Relaxed structures from a DFT study of an O vacancy near the interface of amorphous Al2O3 on amorphous In3GaZn2O8

They can include metastable forms and reference structures, such as a clean host or a free molecule. Learned potentials proposed many of the starting structures, and made any amorphous part.

A periodic cell (Al104Ga20In60O315Zn40), relaxed in HSE06:
539
Lattice="11 11 0 -11 11 0 0 0 26.1985" pbc="T T T"
O 0.925 4.844 0.008
O -3.474 9.475 0.228
O 0.337 10.141 0.209
O 0.309 21.026 0.186
In -2.707 3.51 0.29
O 7.523 9.428 0.286
O 5.401 7.088 0.406
In -2.774 14.503 0.413
O -5.448 7.158 0.58
In 2.571 14.768 0.646
In 2.579 3.666 0.707
Zn -7.41 11.294 0.737
Zn -4.148 11.214 0.76
Zn 6.943 11.217 0.837
Zn 3.59 11.359 0.766
Ga -5.249 5.281 1.033
O -1.8 16.174 0.975
Ga -5.315 16.254 1.012
O -1.854 5.19 1.066
In 3.41 7.448 1.1
O 1.301 7.802 1.127
In -1.646 9.207 1.117
O -4.971 14.217 1.133
O 6.008 14.195 1.124
In 3.478 18.46 1.095
O 1.311 18.698 1.125
In -1.597 20.076 1.073
In -0.104 6.255 1.265
O 3.825 5.189 1.422
O 3.875 16.218 1.408
In 0.083 17.007 1.411
Zn 0.034 2.26 1.537
Zn 0.07 13.405 1.62
O -1.837 2.258 1.662
O -7.717 9.633 1.717
O 3.274 9.682 1.731
O -1.797 13.257 1.711
O -7.607 12.956 1.85
Zn -9.659 9.722 1.942
O 3.293 13.04 1.917
Zn 1.339 9.78 1.961
O 1.04 14.988 2.256
O -1.59 7.541 2.39
O -5.121 11.107 2.433
O 5.852 11.128 2.436
O -1.523 18.457 2.383
O 1.299 3.418 2.483
O -2.137 10.547 2.628
O 8.853 10.487 2.566
O -10.127 11.682 2.558
O 0.868 11.8 2.607
O -4.49 16.732 2.679
Zn -2.55 16.717 2.699
O -4.521 5.663 2.774
Zn -2.582 5.687 2.783
In -5.645 13.101 2.769
In 5.371 13.134 2.757
O 3.892 7.257 3.125
O -7.065 7.271 3.152
Zn 4.109 5.165 3.423
Ga -8.728 12.697 3.394
Zn 4.16 16.175 3.418
Zn -2.123 2.675 3.5
O 0.538 6.429 3.491
Ga 10.328 11.039 3.514
Ga 2.366 12.548 3.492
Zn -2.116 13.7 3.545
O 0.251 9.429 3.629
In 4.24 9.431 3.58
In -6.754 9.501 3.574
Ga -0.659 11.085 3.565
O 0.586 17.492 3.607
O 0.23 20.386 3.639
O -3.837 12.965 3.946
O 7.163 12.95 3.948
O -1.564 4.455 4.017
O -1.563 15.499 4.001
Ga -0.802 7.695 4.086
Ga -0.791 18.71 4.106
O 6.124 8.922 4.17
O -4.892 8.954 4.229
In -3.748 10.706 4.17
In 7.248 10.693 4.157
O -7.487 11.427 4.228
O -6.255 14.509 4.152
O 4.731 14.485 4.169
In 0.637 4.381 4.274
Zn 2.27 7.07 4.251
O 3.504 11.323 4.3
In 0.662 15.439 4.303
Zn 2.339 18.1 4.284
O -0.963 1.458 4.59
In -4.606 6.923 4.59
In 6.431 6.9 4.567
O -0.955 12.492 4.651
O 2.641 5.253 4.818
O 2.685 16.264 4.833
O 1.772 13.585 4.893
O 1.779 2.553 4.979
O -2.473 7.117 4.968
O -2.463 18.141 4.979
O -8.067 8.716 5.218
O 2.917 8.656 5.206
Zn 1.176 9.466 5.389
Zn 1.165 20.474 5.39
O -2.17 10.172 5.601
O 8.815 10.169 5.584
In -4.7 13.889 5.609
In 6.301 13.881 5.609
O -4.154 4.995 5.681
O -4.143 15.999 5.656
O -0.163 8.055 5.847
O -0.174 19.08 5.901
In -2.046 4.958 6.05
Zn -6.7 11.537 5.998
O -4.656 11.515 5.993
Zn 4.318 11.507 6.048
O 6.333 11.485 5.989
In -2.041 15.971 6.044
In 3.071 3.878 6.236
O 0.104 4.857 6.248
O 5.161 6.933 6.242
In 3.102 14.892 6.242
O -5.856 6.933 6.277
O 0.107 15.85 6.274
In -1.861 12.048 6.508
In 9.163 12.047 6.473
Zn 1.144 12.598 6.531
Zn 1.175 1.559 6.565
O -6.49 13.413 6.61
O 4.506 13.394 6.61
O -2.895 2.937 6.742
In -2.12 8.392 6.82
O -2.898 13.954 6.756
In -2.125 19.396 6.821
O -9.867 10.632 6.885
O 1.144 10.651 6.862
Zn 0.369 6.558 7.057
In 3.875 8.234 7.102
In -7.121 8.275 7.108
Zn 0.368 17.563 7.067
Zn -5.154 5.463 7.314
Zn -5.152 16.465 7.293
O -0.408 2.032 7.5
O -0.414 13.032 7.516
O -1.663 6.403 7.624
O -6.693 10.309 7.577
O 4.31 10.263 7.586
O -1.664 17.402 7.629
O 2.119 2.814 7.794
O 1.772 7.756 7.85
O 2.112 13.822 7.768
O -3.832 8.742 7.941
O 1.774 18.75 7.87
O 7.177 8.729 7.956
In 6.439 10.745 7.993
In -4.574 10.761 7.992
O 4.154 4.722 8.068
O 4.158 15.702 8.089
Ga 0.924 9.466 8.222
Ga 0.92 20.45 8.24
O 8.359 11.545 8.386
O -2.652 11.557 8.42
In -6.994 13.529 8.703
In 3.998 13.516 8.703
O -0.825 9.118 8.762
In 7.776 13.759 8.841
O -0.83 20.137 8.812
O -4.189 4.807 8.917
O -5.045 12.717 8.938
O 5.951 12.701 8.929
In -3.229 13.783 8.86
O -4.189 15.827 8.906
In 0.361 2.993 9.126
In 0.354 13.995 9.132
Zn -2.376 5.582 9.241
O -6.639 8.03 9.202
O 4.374 7.997 9.196
Zn -2.372 16.59 9.244
O -1.576 3.828 9.706
O -1.577 14.839 9.739
Zn 2.241 7.508 9.806
In -4.46 8.132 9.833
In 6.548 8.123 9.849
O -9.171 9.636 9.842
O 1.823 9.627 9.832
In 3.962 10.067 9.839
Zn 2.255 18.502 9.819
In -7.038 10.088 9.85
In 4.781 5.227 10.027
O -7.702 12.045 9.986
O 3.283 12.02 9.957
In 4.793 16.204 10.052
O 6.07 10.147 10.161
O -4.926 10.156 10.163
In -1.755 11.104 10.217
In 9.275 11.076 10.172
O -0.11 1.287 10.34
Ga -0.88 8.057 10.325
O 1.793 3.777 10.396
O -2.525 7.194 10.389
O -0.117 12.289 10.352
O 1.763 14.774 10.423
O -2.516 18.188 10.412
Ga -0.872 19.055 10.362
O 0.492 6.913 10.617
Zn -9.452 11.436 10.675
Zn 1.543 11.432 10.667
O -6.408 14.277 10.71
O 4.575 14.252 10.712
O 0.502 17.915 10.651
Zn 5.945 12.644 10.926
Zn -5.064 12.665 10.935
O -3.042 12.699 10.915
O 7.967 12.664 10.88
O 3.18 6.33 11.042
O -5.026 6.523 11.12
O 5.984 6.504 11.132
O 3.182 17.319 11.058
O -1.184 9.514 11.512
O -1.176 20.517 11.533
Ga -8.037 13.834 11.575
Ga 2.95 13.835 11.589
In 1.389 5.344 11.837
In -1.81 2.97 11.877
In -1.798 13.983 11.924
In 1.378 16.343 11.878
O -7.293 9.537 12.02
O 3.718 9.521 12.01
Zn -3.173 6.424 12.145
Zn -3.162 17.424 12.166
In -6.547 7.484 12.296
In 4.467 7.471 12.291
O -8.895 12.362 12.315
O 2.1 12.353 12.308
O -0.168 3.984 12.406
O -0.186 15.015 12.502
O -3.077 4.552 12.594
O -4.801 8.535 12.743
O 6.209 8.538 12.731
O -5.661 12.213 12.695
O 5.352 12.217 12.693
O -3.042 15.573 12.688
O 2.884 4.157 12.85
Zn -5.496 10.324 12.793
Zn 5.513 10.329 12.787
O 2.89 15.158 12.86
O -0.962 1.427 13.322
Ga -1.093 8.969 13.301
O -0.965 12.422 13.333
Ga -1.082 19.982 13.317
O -2.329 7.597 13.5
O -2.31 18.596 13.516
Ga 0.854 1.474 13.614
Ga 0.86 12.447 13.626
O 0.612 8.392 13.736
In 2.462 9.43 13.659
In -8.533 9.473 13.688
O 0.622 19.413 13.767
O 0.847 5.696 13.966
O 3.399 7.502 14.009
O 0.871 16.694 14.028
O 3.403 18.555 14.028
Al -0.064 4.235 14.124
Ga -5.117 13.002 14.23
Ga 5.915 13.035 14.212
O 5.682 14.875 14.248
Al -0.013 15.216 14.231
Al -3.478 4.222 14.282
O -5.377 14.853 14.272
Al -3.579 15.192 14.311
Zn 3.789 4.472 14.419
Zn 3.853 15.45 14.402
O -3.309 13.414 14.47
O 7.719 13.42 14.453
In -3.888 8.519 14.608
In 7.126 8.532 14.591
O 1.364 10.945 14.566
O -9.626 11.001 14.597
O 0.933 2.927 14.749
O -4.666 10.47 14.69
O 6.381 10.483 14.674
O -1.576 9.939 14.825
O 9.426 9.954 14.835
O 0.99 13.879 14.766
Al 0.737 7.09 14.941
O -1.574 4.519 14.982
Al 0.748 18.11 14.971
In -1.845 12.09 15.228
In 9.162 12.109 15.22
O -1.459 15.434 15.248
O -3.735 5.699 15.364
O -3.705 16.647 15.402
O 3.068 9.357 15.725
O -0.807 7.252 15.847
O -7.944 9.402 15.758
O 4.045 5.767 15.95
Al -2.035 5.961 15.936
Al -7.365 7.645 15.873
Al 3.628 7.613 15.858
O 5.625 7.659 15.93
O 5.282 12.583 15.95
O 4.055 16.777 15.915
O -0.796 18.27 15.878
O -5.379 7.685 15.972
O -5.768 12.565 15.956
Al -2.024 16.98 16.008
O 1.909 6.864 16.206
O 1.925 17.889 16.231
O 2.998 3.551 16.32
Al -1.231 8.958 16.298
Al 1.832 10.508 16.272
Al -9.179 10.558 16.308
Al -4.856 11.062 16.314
Al 6.184 11.079 16.295
O 3.046 14.529 16.3
Al -1.238 19.981 16.312
Al 5.762 5.844 16.42
Al -5.233 5.858 16.414
Al 1.209 2.681 16.503
Al 1.268 13.634 16.541
O -2.924 8.489 16.626
O 8.073 8.461 16.604
O -0.619 2.112 16.705
O -0.575 13.05 16.694
Al 2.397 16.2 16.702
Al 2.383 5.223 16.784
O -3.17 11.405 16.781
O 7.864 11.417 16.802
O 0.3 9.688 16.941
O 2.092 12.122 16.873
O -8.987 12.185 16.936
Al -6.469 13.873 16.977
Al 4.56 13.864 16.986
O 0.689 15.336 17.019
O 0.271 20.754 16.96
O 0.666 4.327 17.131
O -5.268 15.177 17.244
Al -1.201 14.634 17.264
O 5.742 15.191 17.256
O -5.507 9.853 17.416
O 5.515 9.854 17.364
Al -1.21 3.604 17.477
O -2.101 5.175 17.517
Al -4.462 8.284 17.503
Al 6.52 8.268 17.46
O -2.098 16.212 17.605
O -2.936 13.903 17.74
O -7.164 7.77 17.87
O 3.884 7.751 17.894
O 8.05 13.916 17.853
O -4.363 6.416 17.985
O -4.39 17.41 17.974
Al -3.719 4.492 18.13
Al -3.719 15.45 18.104
O 2.589 10.239 18.204
O -8.432 10.293 18.233
Al -6.939 9.425 18.341
Al 4.103 9.422 18.324
Al -3.079 12.264 18.317
Al 7.937 12.266 18.346
O 2.568 5.354 18.538
O 4.185 13.018 18.471
O -6.813 13.059 18.476
O 2.552 16.323 18.453
Al 0.867 9.591 18.681
Al 2.525 12.113 18.72
O 1.441 13.591 18.744
Al 0.807 20.665 18.706
Al -8.482 12.171 18.76
O 1.417 2.608 18.932
Al 2.68 17.986 18.946
Al 1.093 15.389 19.047
Al 1.126 4.404 19.15
Al 2.833 6.995 19.1
O -4.527 11.651 19.149
O 6.462 11.683 19.129
O -0.782 14.522 19.106
O 1.385 7.984 19.226
O 6.824 8.58 19.194
O 1.31 19.041 19.172
O -0.848 3.5 19.269
O -4.178 8.564 19.252
O -0.81 9.088 19.298
O -1.671 11.899 19.326
O -0.872 20.122 19.292
O 9.284 11.884 19.436
O 0.051 16.787 19.432
O 0.015 5.747 19.514
O 0.796 11.233 19.501
Al -0.121 12.88 19.456
Al -0.139 1.871 19.618
O -10.233 11.242 19.615
Al -3.78 6.843 19.712
Al -3.789 17.872 19.665
O -3.499 4.77 19.897
Al -0.315 7.442 19.946
O -3.485 15.69 19.853
Al -1.568 16.053 19.875
Al -0.352 18.46 19.898
Al -5.929 12.563 19.97
Al 5.013 12.563 19.99
O -2.086 17.823 19.993
Al -1.574 5.055 20.072
O -2.076 6.831 20.101
O -6.493 9.388 20.134
O 4.58 9.55 20.053
Al 6.334 10.108 20.093
Al -1.522 10.378 20.233
Al -4.637 10.026 20.277
Al 9.378 10.324 20.3
O -7.645 11.905 20.407
O 3.303 11.901 20.454
O 3.415 17.812 20.54
O 3.573 6.808 20.7
O -5.08 6.43 20.874
O 6.057 6.378 20.921
O 1.824 15.336 20.878
O 1.82 4.378 20.982
O -3.034 10.24 21.039
O -5.09 13.84 20.977
O 5.871 13.881 20.955
O 7.84 10.056 21.059
O 0.432 12.947 21.203
Al -6.193 7.804 21.288
Al -4.767 15.606 21.282
Al 6.103 15.684 21.315
O 0.377 1.931 21.359
Al 0.96 11.246 21.397
O -5.439 11.383 21.373
O 5.595 11.397 21.379
O 2.015 9.835 21.5
Al 3.767 10.398 21.484
Al -7.243 10.506 21.472
Al -10.13 11.198 21.535
O 0.182 7.438 21.647
O -8.968 9.851 21.567
O -1.178 15.667 21.578
Al 2.919 16.521 21.619
O 0.112 18.457 21.618
Al 2.971 5.521 21.722
O -0.595 10.478 21.703
O -1.193 4.649 21.769
Al 5.055 7.572 21.8
O 10.317 10.407 21.763
O -4.846 8.824 21.95
Al 1.348 3.125 22.132
Al 1.337 14.128 22.059
O 4.344 15.616 22.206
O 4.36 4.56 22.282
Al -4.487 12.677 22.304
Al 6.428 12.735 22.263
Al 1.678 8.225 22.386
Al 1.673 19.165 22.381
Al 0.072 16.772 22.479
Al 0.174 5.811 22.615
O -7.406 8.281 22.575
O 3.668 8.538 22.585
Al 7.311 9.303 22.59
Al -3.46 9.617 22.629
O 8.119 13.17 22.744
O -2.837 13.321 22.685
O -3.839 4.809 22.821
O -3.81 15.848 22.825
O 1.847 17.31 22.776
O 1.972 6.423 22.863
Al -2.271 3.915 22.961
O -8.27 13.366 22.985
O 2.73 13.487 23.003
Al -2.154 15.142 22.972
O -7.05 10.911 23.282
O 3.97 10.996 23.277
O 0.574 15.053 23.308
O 0.749 4.129 23.411
Al -0.562 10.093 23.396
O -10.032 11.415 23.439
O 1 11.486 23.386
O -2.143 19.773 23.416
Al -0.697 20.844 23.408
O -2.032 8.986 23.465
O -3.995 11.106 23.537
Al -6.895 14.327 23.504
Al 4.121 14.443 23.516
O 5.083 6.724 23.578
O 6.979 10.95 23.596
O -5.447 13.339 23.682
O 5.554 13.395 23.681
O -1.242 16.848 23.738
Al 2.628 11.921 23.842
O 0.687 19.779 23.849
O -0.926 6.108 23.915
O 0.714 8.897 23.867
Al -8.393 11.829 23.878
O -5.977 6.469 24.054
Al -4.539 16.781 24.148
Al -4.442 5.766 24.218
Al -6.881 7.913 24.201
Al 4.069 8.032 24.221
Al 8.296 12.102 24.199
Al -5.608 10.82 24.313
Al -2.45 12.575 24.259
Al -1.744 7.491 24.424
Al 5.35 10.829 24.366
Al -1.841 18.313 24.427
O 9.744 11.167 24.54
O -1.672 3.597 24.602
O -1.17 11.384 24.553
O -1.677 14.366 24.613
O -3.44 7.132 24.802
O -5.644 9.114 24.797
O 5.29 9.148 24.908
O -3.534 18.064 24.881
Al 0.048 3.884 24.989
Al 0.056 14.854 24.958
Al 0.464 0.545 25.281
O 2.748 8.025 25.331
Al 0.527 11.641 25.338
O -7.055 14.349 25.287
O 3.99 14.405 25.295
O 2.785 19.028 25.331
O -8.708 11.579 25.547
O 2.342 11.621 25.515
O -4.618 15.613 25.471
O -4.434 4.609 25.556
Al 0.974 8.512 25.621
O 7.451 12.738 25.617
O -3.567 12.813 25.63
Al -5.339 13.609 25.564
Al 5.667 13.598 25.59
Al 0.975 19.379 25.613
O 0.345 2.268 25.773
Al -4.481 8.205 25.785
Al 6.486 8.21 25.832
O -5.827 11.759 25.812
O 5.165 11.791 25.841
O -0.799 18.745 25.77
O -0.798 7.881 25.873
O 0.466 13.349 25.857
O 1 15.952 25.96
